Relaxed structures from a DFT study of these cases:
- an O vacancy with added 2 H near the interface of nitrided SiO2 on the polar faces of 4H-SiC
- an O vacancy near the interface of nitrided SiO2 on the polar faces of 4H-SiC

They can include metastable forms and reference structures, such as a clean host or a free molecule. Learned potentials proposed many of the starting structures, and made any amorphous part.

A periodic cell (C83H5N13O61Si122, charge +4), relaxed in r2SCAN:
284
Lattice="11.0972 0 0 -0.4268 11.089 0 -0.4669 -0.38 26.8402" pbc="T T T"
C 7.989 0.706 0.534
C 2.03 2.062 0.704
C 6.335 6.516 0.736
C 3.28 7.273 0.658
C 0.23 7.934 0.66
C 10.132 2.943 0.785
N 5.01 1.383 0.92
C 1.217 5.054 0.856
N 8.388 8.791 0.887
N 5.411 9.577 0.862
N 2.458 10.262 0.937
N 10.549 10.976 0.893
N 7.098 3.613 0.963
N 4.193 4.284 0.967
N 9.251 5.831 1.004
Si 7.112 10.021 1.236
Si 1.581 0.339 1.346
Si 9.728 1.145 1.29
Si 6.685 1.907 1.336
Si 3.759 2.588 1.348
Si 5.037 7.879 1.275
Si 2.004 8.585 1.327
Si 10.053 9.306 1.283
Si 0.766 3.328 1.412
Si 8.779 4.136 1.416
Si 5.841 4.773 1.423
Si 2.944 5.5 1.418
Si 8.06 7.086 1.396
Si 4.148 10.774 1.351
Si -0.154 6.24 1.458
C 1.586 0.382 3.244
C 9.691 1.136 3.203
C 6.717 1.861 3.235
C 4.994 7.775 3.185
C 2.004 8.496 3.214
C 10.138 9.237 3.201
C 7.135 10.032 3.176
C 4.15 10.74 3.245
C 3.718 2.595 3.253
C 0.75 3.336 3.286
C 8.836 4.091 3.291
C 5.859 4.831 3.294
C 2.885 5.565 3.289
C -0.116 6.289 3.311
C 7.979 7.06 3.275
Si 8.838 10.499 3.835
Si 6.281 0.151 3.872
Si 3.291 0.879 3.887
Si 0.302 1.613 3.877
Si 8.409 2.36 3.88
Si 5.428 3.094 3.891
Si 2.456 3.83 3.906
Si 10.549 4.562 3.914
Si 7.559 5.33 3.913
Si 4.584 6.065 3.897
Si 1.594 6.787 3.901
Si 9.694 7.541 3.899
Si 6.705 8.309 3.855
Si 3.717 9.023 3.864
Si 0.725 9.754 3.869
C 8.842 10.482 5.747
C 6.282 0.142 5.778
C 3.296 0.877 5.786
C 0.306 1.61 5.773
C 8.418 2.354 5.778
C 5.438 3.097 5.784
C 2.453 3.837 5.794
C 10.554 4.572 5.798
C 7.562 5.327 5.798
C 4.585 6.068 5.788
C 1.592 6.795 5.793
C 9.691 7.54 5.788
C 6.698 8.287 5.766
C 3.716 9.009 5.77
C 0.733 9.738 5.769
Si 1.59 0.374 6.394
Si 9.698 1.112 6.385
Si 6.714 1.862 6.407
Si 3.736 2.603 6.406
Si 0.745 3.337 6.402
Si 8.842 4.086 6.399
Si 5.859 4.825 6.413
Si 2.883 5.564 6.409
Si -0.12 6.303 6.404
Si 7.984 7.049 6.411
Si 5.001 7.784 6.413
Si 2.015 8.512 6.419
Si 10.124 9.258 6.406
Si 7.135 9.999 6.399
Si 4.149 10.732 6.409
C 1.588 0.372 8.281
C 9.694 1.111 8.274
C 6.711 1.869 8.307
C 3.737 2.611 8.291
C 0.741 3.343 8.29
C 8.832 4.096 8.281
C 5.852 4.829 8.308
C 2.882 5.569 8.293
C -0.128 6.316 8.287
C 7.985 7.054 8.31
C 4.997 7.785 8.31
C 2.01 8.518 8.321
C 10.124 9.267 8.308
C 7.133 10.001 8.302
C 4.145 10.734 8.313
Si -0.111 -0.099 8.927
Si 7.992 0.634 8.921
Si 5.001 1.373 8.93
Si 2.042 2.086 8.886
Si 10.104 2.845 8.858
Si 7.134 3.601 8.922
Si 4.149 4.335 8.943
Si 1.171 5.102 8.889
Si 9.274 5.815 8.921
Si 6.277 6.553 8.939
Si 8.418 8.778 8.937
Si 5.426 9.5 8.944
Si 3.294 7.284 8.953
Si 0.299 8.028 8.95
Si 2.434 10.24 8.951
C 10.094 2.845 10.724
C 7.993 0.642 10.841
C 4.991 1.374 10.841
C 2.05 2.078 10.755
C 7.14 3.606 10.834
C 1.171 5.115 10.757
C 9.279 5.819 10.837
C 6.282 6.554 10.842
C 8.42 8.79 10.844
C -0.105 -0.089 10.854
C 4.152 4.34 10.859
C 3.286 7.28 10.865
C 0.285 8.027 10.868
C 5.42 9.495 10.856
C 2.423 10.237 10.866
Si 0.745 3.347 11.16
Si 9.717 1.15 11.405
Si 6.692 1.879 11.405
Si 8.87 4.088 11.394
Si 7.991 7.058 11.438
Si 1.598 0.406 11.503
Si 3.707 2.618 11.464
Si 5.863 4.837 11.479
Si 2.851 5.554 11.492
Si -0.109 6.287 11.493
Si 4.99 7.758 11.49
Si 1.993 8.503 11.49
Si 10.125 9.286 11.48
Si 7.123 10.004 11.454
Si 4.134 10.731 11.459
C 0.74 3.338 12.89
C 6.672 1.889 13.347
C 8.006 7.067 13.314
C 4.13 10.726 13.35
C 9.732 1.178 13.418
C 3.697 2.627 13.381
C 8.912 4.075 13.372
C 5.91 4.844 13.402
C 2.832 5.517 13.438
C 4.976 7.731 13.422
C 1.98 8.492 13.378
C 10.121 9.324 13.409
C 7.115 10.024 13.373
C 1.591 0.426 13.499
C -0.12 6.261 13.455
Si 8.396 2.378 13.626
Si 6.236 0.156 13.944
Si 0.4 1.864 13.932
Si 2.228 3.758 13.901
Si -0.346 4.401 13.923
Si 7.652 5.352 13.944
Si 3.691 8.991 13.936
Si 8.806 10.542 13.934
Si 3.325 0.905 14.009
Si 5.411 3.16 14.01
Si 9.689 7.582 13.969
Si 6.698 8.259 13.961
Si 4.553 5.974 14.07
Si 1.577 6.743 14.105
Si 0.747 9.747 14.079
C 0.754 3.32 15.222
H 6.719 8.336 15.466
O 3.582 1.016 15.642
O 7.982 5.443 15.552
O 3.534 8.943 15.566
N 6.202 0.369 15.69
O 4.562 5.676 15.707
N 9.522 7.786 15.68
O 8.468 10.771 15.662
N 5.424 3.101 15.771
N 0.789 9.422 15.82
N 1.644 6.801 15.887
Si 4.996 1.489 16.305
H 0.754 3.299 16.311
Si 2.191 8.431 16.321
H 9.159 10.686 16.369
Si 8.993 6.336 16.463
Si 6.849 10.505 16.623
O 10.363 5.462 16.733
Si -0.538 8.731 16.684
Si 5.022 4.509 16.761
Si 0.633 6.251 17.218
H 7.488 1.66 17.599
O 6.15 5.165 17.727
O 8.195 6.823 17.749
O 9.817 9.796 17.686
O 7.665 0.732 17.819
O 3.923 3.925 17.833
O 0.038 7.689 17.767
O 4.913 1.522 17.922
O 2.623 8.421 17.851
O 1.186 5.647 18.627
Si 6.879 6.351 18.56
O 0.288 0.678 18.824
Si 4.003 2.603 18.788
O 5.929 7.653 18.76
O 2.53 1.995 19.001
Si 10.054 10.471 19.181
Si 2.453 8.846 19.395
O 2.07 10.42 19.368
Si 7.566 0.307 19.51
O 5.96 10.308 19.502
Si 1.731 0.745 19.593
O 8.568 10.747 19.675
O 7.469 5.793 19.941
Si 5.488 8.756 19.861
O 10.16 6.216 20.116
Si 0.699 6.356 20.054
O 1.409 7.832 20.106
O 3.904 8.736 20.081
O 7.499 1.759 20.157
O 4.681 2.817 20.222
O -0.374 9.79 20.51
Si 8.832 5.545 20.784
O 8.961 3.918 20.922
O 1.393 0.843 21.182
O 6.204 8.369 21.24
Si 7.957 2.748 21.408
O 1.216 5.625 21.401
Si 5.144 2.629 21.764
Si 0.198 10.633 21.82
O 6.567 3.396 21.93
O 7.543 10.461 22.083
O 5.461 1.082 22.154
O 8.596 6.207 22.226
O 8.682 1.833 22.521
Si 6.605 9.216 22.547
O 10.486 -0.038 22.743
O 3.99 3.13 22.753
O 1.251 9.872 22.785
Si 8.949 0.304 22.989
Si 1.318 5.773 23.003
O 5.316 9.824 23.289
O 2.372 6.922 23.433
Si 5.267 0.254 23.539
Si 7.762 6.669 23.511
O 7.41 8.237 23.503
O 1.847 4.376 23.585
O 6.423 5.769 23.659
O -0.075 6.136 23.73
O 3.698 0.228 23.826
Si 3.206 3.664 24.052
Si 2.025 10.355 24.137
O 8.565 -0.025 24.538
O 4.598 7.333 24.727
O 6.109 0.899 24.788
O 4.232 4.688 24.781
Si 5.316 5.879 24.817
O 8.662 6.556 24.832
Si 3.003 7.543 24.768
O 2.565 9.066 24.933
O 1.499 0.131 25.108
O 2.679 2.529 25.08
Si 10.146 6.045 25.08
O -0.041 2.165 25.193
O 8.284 2.352 25.329
Si 7.584 0.867 25.493
O 9.989 4.472 25.46
Si 1.435 1.654 25.66
Si 9.743 2.907 25.8
O 2.534 6.704 26.117
O -0.253 7.16 26.114
O 6.149 5.885 26.207
H 0.797 4.674 26.605

A periodic cell (C83H5N13O61Si122, charge +3, net moment 1 μB), relaxed in r2SCAN:
284
Lattice="11.0972 0 0 -0.4268 11.089 0 -0.4669 -0.38 26.8402" pbc="T T T"
C 7.979 0.678 0.545
C 2.026 2.049 0.711
C 6.34 6.513 0.744
C 3.286 7.279 0.695
C 0.21 7.937 0.692
C 10.123 2.925 0.792
N 5.004 1.367 0.923
C 1.21 5.047 0.857
N 8.374 8.775 0.884
N 5.404 9.554 0.864
N 2.45 10.24 0.935
N 10.542 10.96 0.889
N 7.097 3.595 0.957
N 4.192 4.275 0.962
N 9.251 5.815 1.002
Si 9.73 1.121 1.308
Si 5.026 7.843 1.285
Si 1.994 8.541 1.333
Si 10.046 9.277 1.296
Si 7.099 9.986 1.262
Si 1.577 0.312 1.359
Si 6.674 1.894 1.356
Si 3.759 2.58 1.361
Si 0.761 3.322 1.424
Si 8.776 4.128 1.431
Si 5.842 4.768 1.421
Si 2.942 5.504 1.421
Si 8.049 7.066 1.402
Si 4.138 10.747 1.363
Si -0.158 6.24 1.47
C 1.58 0.368 3.248
C 9.684 1.122 3.212
C 6.713 1.846 3.243
C 4.995 7.763 3.2
C 1.995 8.488 3.23
C 10.128 9.229 3.21
C 7.13 10.017 3.188
C 3.715 2.582 3.258
C 0.746 3.323 3.291
C 8.833 4.077 3.298
C 5.859 4.82 3.293
C 2.883 5.553 3.291
C -0.117 6.277 3.32
C 7.982 7.046 3.278
C 4.144 10.723 3.25
Si 8.84 10.475 3.843
Si 6.278 0.129 3.876
Si 3.29 0.86 3.887
Si 0.302 1.594 3.88
Si 8.41 2.343 3.885
Si 5.428 3.082 3.892
Si 2.455 3.819 3.908
Si 10.55 4.551 3.92
Si 7.559 5.319 3.916
Si 4.586 6.052 3.898
Si 1.594 6.777 3.904
Si 9.693 7.528 3.902
Si 6.702 8.286 3.858
Si 3.713 8.996 3.862
Si 0.725 9.728 3.87
C 6.282 0.128 5.783
C 3.296 0.864 5.788
C 0.305 1.597 5.779
C 8.417 2.341 5.785
C 5.438 3.085 5.788
C 2.452 3.824 5.797
C 10.554 4.559 5.804
C 7.563 5.315 5.803
C 4.586 6.053 5.792
C 1.593 6.781 5.8
C 9.694 7.528 5.794
C 6.701 8.272 5.772
C 3.717 8.994 5.775
C 0.732 9.727 5.774
C 8.842 10.471 5.756
Si 1.588 0.361 6.39
Si 9.696 1.101 6.385
Si 6.712 1.85 6.406
Si 3.733 2.59 6.402
Si 0.742 3.325 6.4
Si 8.839 4.075 6.397
Si 5.858 4.815 6.411
Si 2.882 5.554 6.407
Si -0.122 6.295 6.403
Si 7.985 7.041 6.41
Si 5.001 7.774 6.409
Si 2.014 8.504 6.414
Si 10.124 9.249 6.403
Si 7.135 9.988 6.398
Si 4.147 10.719 6.404
C 1.595 0.357 8.283
C 9.698 1.099 8.279
C 6.714 1.854 8.311
C 3.741 2.595 8.293
C 0.745 3.329 8.294
C 8.836 4.081 8.284
C 5.856 4.814 8.313
C 2.886 5.554 8.296
C -0.125 6.301 8.291
C 7.991 7.037 8.317
C 5.003 7.77 8.313
C 2.016 8.504 8.323
C 10.128 9.252 8.311
C 7.136 9.985 8.306
C 4.149 10.718 8.315
Si -0.105 -0.112 8.921
Si 7.995 0.619 8.921
Si 5.004 1.357 8.927
Si 2.043 2.072 8.882
Si 10.104 2.834 8.857
Si 7.139 3.586 8.922
Si 4.152 4.319 8.936
Si 1.173 5.088 8.883
Si 9.277 5.798 8.922
Si 6.282 6.54 8.934
Si 3.298 7.272 8.946
Si 0.304 8.014 8.942
Si 8.422 8.763 8.934
Si 5.43 9.487 8.94
Si 2.441 10.227 8.947
C 10.098 2.835 10.725
C -0.094 -0.101 10.846
C 8 0.625 10.84
C 4.999 1.357 10.845
C 2.055 2.064 10.755
C 7.148 3.591 10.841
C 1.176 5.099 10.755
C 9.283 5.795 10.85
C 6.288 6.538 10.847
C 8.428 8.771 10.848
C 4.156 4.32 10.862
C 3.294 7.264 10.865
C 0.296 8.011 10.866
C 5.43 9.479 10.858
C 2.439 10.223 10.876
Si 0.748 3.331 11.154
Si 9.723 1.141 11.404
Si 6.707 1.863 11.412
Si 8.875 4.059 11.418
Si 8 7.04 11.433
Si 1.609 0.391 11.496
Si 3.712 2.594 11.458
Si 5.868 4.819 11.46
Si 2.854 5.538 11.478
Si -0.103 6.271 11.481
Si 4.998 7.746 11.486
Si 2.004 8.488 11.484
Si 10.138 9.273 11.464
Si 7.133 9.989 11.456
Si 4.154 10.716 11.466
C 0.744 3.325 12.886
C 9.755 1.163 13.339
C 6.667 1.868 13.318
C 8.015 7.043 13.33
C 3.696 2.606 13.387
C 8.907 4.042 13.424
C 5.903 4.827 13.409
C 2.832 5.499 13.429
C 4.987 7.716 13.422
C 1.993 8.478 13.381
C 10.142 9.306 13.386
C 7.138 10.001 13.372
C 4.158 10.703 13.383
C 1.615 0.414 13.508
C -0.113 6.246 13.458
Si 8.399 2.314 13.837
Si 0.393 1.837 13.912
Si 2.226 3.737 13.895
Si -0.344 4.381 13.921
Si 7.645 5.324 13.871
Si 9.707 7.579 13.941
Si 3.705 8.97 13.943
Si 8.845 10.541 13.928
Si 6.273 0.138 13.958
Si 3.355 0.881 14.025
Si 5.412 3.126 13.984
Si 4.542 5.971 14.045
Si 6.707 8.254 13.988
Si 1.584 6.731 14.086
Si 0.754 9.74 14.062
C 0.752 3.301 15.217
H 6.721 8.235 15.474
O 7.928 5.471 15.637
O 3.541 8.918 15.579
O 8.651 10.841 15.579
N 6.383 0.465 15.742
O 3.692 0.962 15.658
O 4.522 5.679 15.702
N 9.522 7.818 15.658
N 5.41 3.116 15.767
N 0.794 9.431 15.812
N 1.657 6.792 15.879
Si 8.012 0.881 16.049
Si 5.085 1.482 16.324
H 0.743 3.272 16.307
H 7.203 5.239 16.311
Si 2.176 8.434 16.302
Si 9.074 6.434 16.51
Si 4.957 4.489 16.72
O 10.358 5.457 16.724
Si -0.558 8.803 16.672
Si 0.647 6.26 17.192
O 8.422 1.609 17.412
O 6.239 5.194 17.543
O -0.001 7.673 17.713
O 8.187 6.854 17.762
O 9.816 9.742 17.752
O 4.963 1.548 17.942
O 3.972 3.962 17.908
O 2.566 8.44 17.853
H 7.803 1.929 18.078
Si 6.863 6.362 18.541
O 1.173 5.66 18.619
O 0.265 0.721 18.817
Si 4.029 2.587 18.806
O 5.871 7.615 18.782
O 2.55 1.986 19.014
Si 9.988 10.532 19.132
Si 2.365 8.847 19.39
O 2.02 10.426 19.422
O 8.894 -0.243 19.501
Si 1.691 0.767 19.599
O 5.926 10.246 19.669
O 7.417 5.736 19.901
Si 5.39 8.698 19.894
Si 0.648 6.355 20.037
O 10.106 6.181 20.058
O 1.299 7.856 20.096
O 3.813 8.676 20.09
O 4.685 2.802 20.25
Si 7.555 0.04 20.266
O 7.425 1.649 20.278
O -0.502 9.861 20.511
Si 8.795 5.516 20.748
O 8.912 3.885 20.872
O 1.319 0.878 21.187
O 6.089 8.289 21.293
Si 7.898 2.762 21.419
O 1.15 5.644 21.397
Si 5.121 2.634 21.795
Si 0.133 10.656 21.806
O 7.434 10.535 21.886
O 6.533 3.434 21.955
O 5.496 1.093 22.205
O 8.562 6.182 22.181
O 8.643 1.861 22.542
Si 6.534 9.168 22.551
O 10.392 -0.063 22.741
O 3.952 3.093 22.766
O 1.174 9.89 22.769
Si 8.9 0.354 23.01
Si 1.269 5.776 23.01
O 5.353 9.867 23.336
O 2.315 6.928 23.434
O 7.551 8.308 23.386
Si 7.775 6.69 23.483
Si 5.229 0.283 23.597
O 1.826 4.373 23.552
O 6.386 5.883 23.615
O -0.13 6.1 23.732
O 3.655 0.206 23.76
Si 3.18 3.682 24.061
Si 1.972 10.352 24.123
O 8.354 -0.115 24.437
O 4.231 4.719 24.719
O 4.562 7.378 24.658
Si 5.292 5.934 24.807
O 8.638 6.564 24.807
Si 2.958 7.536 24.784
O 6.029 0.923 24.86
O 2.524 9.07 24.899
O 1.475 0.152 25.083
O 2.667 2.542 25.082
Si 10.114 6.032 25.113
O -0.044 2.172 25.189
O 8.313 2.249 25.302
O 9.913 4.447 25.439
Si 7.524 0.828 25.541
Si 1.427 1.663 25.684
Si 9.732 2.885 25.822
O 2.535 6.7 26.11
O -0.284 7.122 26.121
O 6.125 5.912 26.179
H 0.787 4.675 26.606

A periodic cell (C83H5N13O61Si122, charge +2), relaxed in r2SCAN:
284
Lattice="11.0972 0 0 -0.4268 11.089 0 -0.4669 -0.38 26.8402" pbc="T T T"
C 7.983 0.698 0.542
C 2.022 2.054 0.722
C 3.283 7.286 0.706
C 0.204 7.945 0.705
C 10.124 2.938 0.803
C 6.338 6.511 0.769
N 5.001 1.369 0.935
C 1.209 5.053 0.873
N 8.371 8.779 0.9
N 5.402 9.559 0.878
N 10.539 10.964 0.907
N 7.09 3.601 0.983
N 4.189 4.277 0.984
N 9.245 5.818 1.022
N 2.446 10.242 0.951
Si 9.725 1.131 1.309
Si 5.024 7.846 1.291
Si 1.99 8.544 1.344
Si 10.042 9.283 1.307
Si 7.1 10 1.257
Si 1.573 0.317 1.365
Si 6.677 1.895 1.356
Si 3.753 2.581 1.369
Si 0.759 3.326 1.432
Si 8.771 4.13 1.441
Si 5.838 4.769 1.443
Si 2.94 5.508 1.431
Si 8.045 7.07 1.415
Si 4.135 10.75 1.368
Si -0.163 6.243 1.477
C 9.679 1.124 3.222
C 4.99 7.762 3.212
C 1.989 8.487 3.245
C 10.121 9.23 3.225
C 7.125 10.019 3.196
C 1.574 0.368 3.261
C 6.707 1.845 3.253
C 3.709 2.58 3.271
C 0.741 3.323 3.304
C 8.827 4.077 3.312
C 5.852 4.817 3.315
C 2.878 5.553 3.305
C -0.123 6.276 3.332
C 7.977 7.047 3.294
C 4.138 10.722 3.261
Si 6.273 0.129 3.883
Si 3.283 0.858 3.896
Si 0.296 1.593 3.889
Si 8.403 2.341 3.895
Si 5.423 3.077 3.904
Si 2.449 3.817 3.918
Si 10.543 4.549 3.93
Si 7.553 5.317 3.929
Si 4.579 6.051 3.911
Si 1.587 6.775 3.915
Si 9.687 7.528 3.913
Si 6.696 8.287 3.866
Si 3.707 8.995 3.87
Si 0.718 9.728 3.88
Si 8.834 10.477 3.851
C 6.273 0.122 5.795
C 3.286 0.858 5.8
C 0.296 1.592 5.791
C 8.408 2.335 5.798
C 5.429 3.077 5.802
C 2.443 3.818 5.811
C 10.545 4.553 5.817
C 7.555 5.308 5.818
C 4.577 6.047 5.807
C 1.583 6.774 5.813
C 9.686 7.522 5.808
C 6.693 8.267 5.785
C 3.708 8.988 5.786
C 0.724 9.722 5.787
C 8.833 10.466 5.768
Si 1.577 0.355 6.401
Si 9.686 1.094 6.397
Si 6.704 1.843 6.417
Si 3.724 2.584 6.412
Si 0.732 3.318 6.412
Si 8.83 4.067 6.411
Si 5.85 4.807 6.423
Si 2.872 5.547 6.417
Si -0.132 6.287 6.416
Si 7.977 7.033 6.421
Si 4.992 7.768 6.418
Si 2.004 8.497 6.422
Si 10.114 9.243 6.413
Si 7.126 9.983 6.407
Si 4.138 10.713 6.412
C 1.581 0.348 8.295
C 9.687 1.086 8.291
C 6.703 1.842 8.324
C 3.729 2.585 8.306
C 0.732 3.317 8.309
C 8.824 4.067 8.298
C 5.847 4.801 8.327
C 2.874 5.543 8.308
C -0.138 6.287 8.306
C 7.981 7.024 8.329
C 4.99 7.759 8.323
C 2.002 8.492 8.333
C 10.117 9.242 8.321
C 7.126 9.975 8.318
C 4.136 10.708 8.325
Si -0.119 -0.125 8.937
Si 7.985 0.608 8.935
Si 4.993 1.347 8.938
Si 2.031 2.061 8.893
Si 10.091 2.819 8.876
Si 7.13 3.571 8.94
Si 4.141 4.309 8.945
Si 1.16 5.075 8.896
Si 9.264 5.781 8.943
Si 6.271 6.529 8.944
Si 8.412 8.75 8.942
Si 5.418 9.476 8.945
Si 3.285 7.26 8.955
Si 0.289 8.001 8.953
Si 2.425 10.215 8.952
C 10.083 2.813 10.741
C 2.042 2.05 10.773
C 1.161 5.082 10.77
C -0.111 -0.118 10.86
C 7.988 0.608 10.855
C 4.988 1.344 10.856
C 7.135 3.569 10.86
C 4.146 4.31 10.871
C 9.266 5.767 10.868
C 6.275 6.526 10.855
C 3.277 7.25 10.875
C 0.277 7.991 10.876
C 8.416 8.751 10.853
C 5.412 9.464 10.864
C 2.417 10.205 10.88
Si 0.728 3.315 11.17
Si 9.71 1.124 11.444
Si 6.7 1.843 11.434
Si 7.99 7.02 11.45
Si 1.588 0.372 11.504
Si 3.701 2.587 11.456
Si 8.862 4.027 11.465
Si 5.864 4.807 11.469
Si 2.838 5.522 11.489
Si -0.124 6.25 11.5
Si 4.982 7.729 11.49
Si 1.98 8.469 11.492
Si 10.121 9.254 11.48
Si 7.123 9.968 11.45
Si 4.129 10.7 11.453
C 0.725 3.305 12.902
C 7.999 7.029 13.331
C 9.736 1.135 13.363
C 6.667 1.841 13.352
C 3.686 2.603 13.413
C 8.891 3.998 13.438
C 5.906 4.815 13.411
C 2.818 5.482 13.44
C 4.966 7.699 13.43
C 1.964 8.457 13.389
C 10.121 9.281 13.402
C 7.12 9.977 13.366
C 4.123 10.685 13.373
C 1.596 0.395 13.52
C -0.134 6.222 13.467
Si 6.244 0.104 13.873
Si 0.37 1.815 13.925
Si 5.415 3.114 13.903
Si 2.196 3.731 13.911
Si -0.375 4.359 13.939
Si 3.67 8.946 13.938
Si 8.831 10.516 13.947
Si 3.327 0.872 14.007
Si 8.403 2.275 13.996
Si 7.668 5.311 13.957
Si 4.536 5.948 14.041
Si 9.683 7.556 13.977
Si 6.696 8.226 13.986
Si 1.558 6.709 14.102
Si 0.724 9.716 14.09
C 0.738 3.278 15.232
H 6.692 8.254 15.474
O 7.926 5.415 15.592
O 3.498 8.951 15.572
O 8.591 10.769 15.597
N 6.316 0.359 15.74
O 3.66 1.034 15.655
O 4.527 5.647 15.699
N 9.5 7.764 15.687
N 5.575 3.107 15.826
N 0.748 9.408 15.836
N 1.64 6.77 15.881
H 6.596 3.14 15.968
Si 8.096 0.946 16.069
H 5.79 10.547 16.228
H 0.737 3.255 16.322
Si 2.14 8.412 16.311
Si 5.025 1.453 16.374
Si 8.987 6.312 16.459
O 10.355 5.433 16.726
Si -0.613 8.761 16.718
Si 4.978 4.606 16.831
Si 0.616 6.242 17.212
O 7.939 1.129 17.649
O 0.037 7.675 17.741
O 3.876 3.897 17.78
O 6.096 5.219 17.797
O 8.219 6.779 17.768
O 2.625 8.37 17.828
O 9.762 9.689 17.822
O 4.917 1.534 17.962
O 1.169 5.658 18.638
Si 6.875 6.44 18.575
O 5.936 7.757 18.615
O 0.241 0.692 18.793
Si 3.953 2.603 18.796
O 2.484 1.988 18.9
Si 7.609 0.511 19.148
O 6.028 10.439 19.063
Si 9.986 10.505 19.2
Si 2.466 8.875 19.345
O 2.011 10.424 19.257
Si 1.687 0.743 19.526
Si 5.543 8.965 19.641
O 8.953 -0.163 19.661
O 3.963 8.912 19.948
O 7.419 5.942 19.992
O 7.355 1.806 20.06
O 10.14 6.26 20.116
Si 0.686 6.398 20.057
O 1.446 7.861 20.1
O 4.567 2.859 20.235
O -0.437 9.871 20.56
O 8.89 3.922 20.747
Si 8.809 5.555 20.759
O 6.289 8.62 21.008
O 1.449 0.871 21.126
Si 7.886 2.762 21.287
O 1.184 5.675 21.413
Si 5.11 2.664 21.764
O 6.523 3.452 21.846
Si 0.2 10.724 21.827
O 5.453 1.124 22.141
O 7.679 10.468 22.104
O 8.605 6.057 22.262
O 8.612 1.894 22.442
Si 6.662 9.268 22.43
O 10.549 0.186 22.758
O 3.972 3.155 22.768
O 1.235 9.928 22.781
Si 8.98 0.405 22.981
Si 1.288 5.801 23.025
O 5.368 9.852 23.191
O 7.358 8.157 23.317
Si 5.289 0.259 23.512
Si 7.735 6.612 23.49
O 2.357 6.932 23.45
O 1.817 4.386 23.569
O 6.394 5.725 23.675
O -0.103 6.157 23.749
O 3.721 0.22 23.808
Si 3.174 3.688 24.066
Si 2.032 10.372 24.139
O 8.61 0.051 24.532
O 4.595 7.343 24.711
O 6.127 0.882 24.77
O 4.194 4.707 24.795
Si 5.297 5.884 24.844
O 8.629 6.594 24.816
Si 2.995 7.542 24.799
O 2.571 9.078 24.914
O 1.511 0.151 25.107
O 2.653 2.544 25.082
Si 10.111 6.074 25.107
O -0.054 2.184 25.215
O 8.262 2.382 25.348
Si 7.592 0.881 25.506
O 9.953 4.49 25.46
Si 1.42 1.664 25.684
Si 9.727 2.928 25.826
O 2.522 6.721 26.126
O -0.291 7.15 26.137
O 6.135 5.869 26.219
H 0.782 4.682 26.622
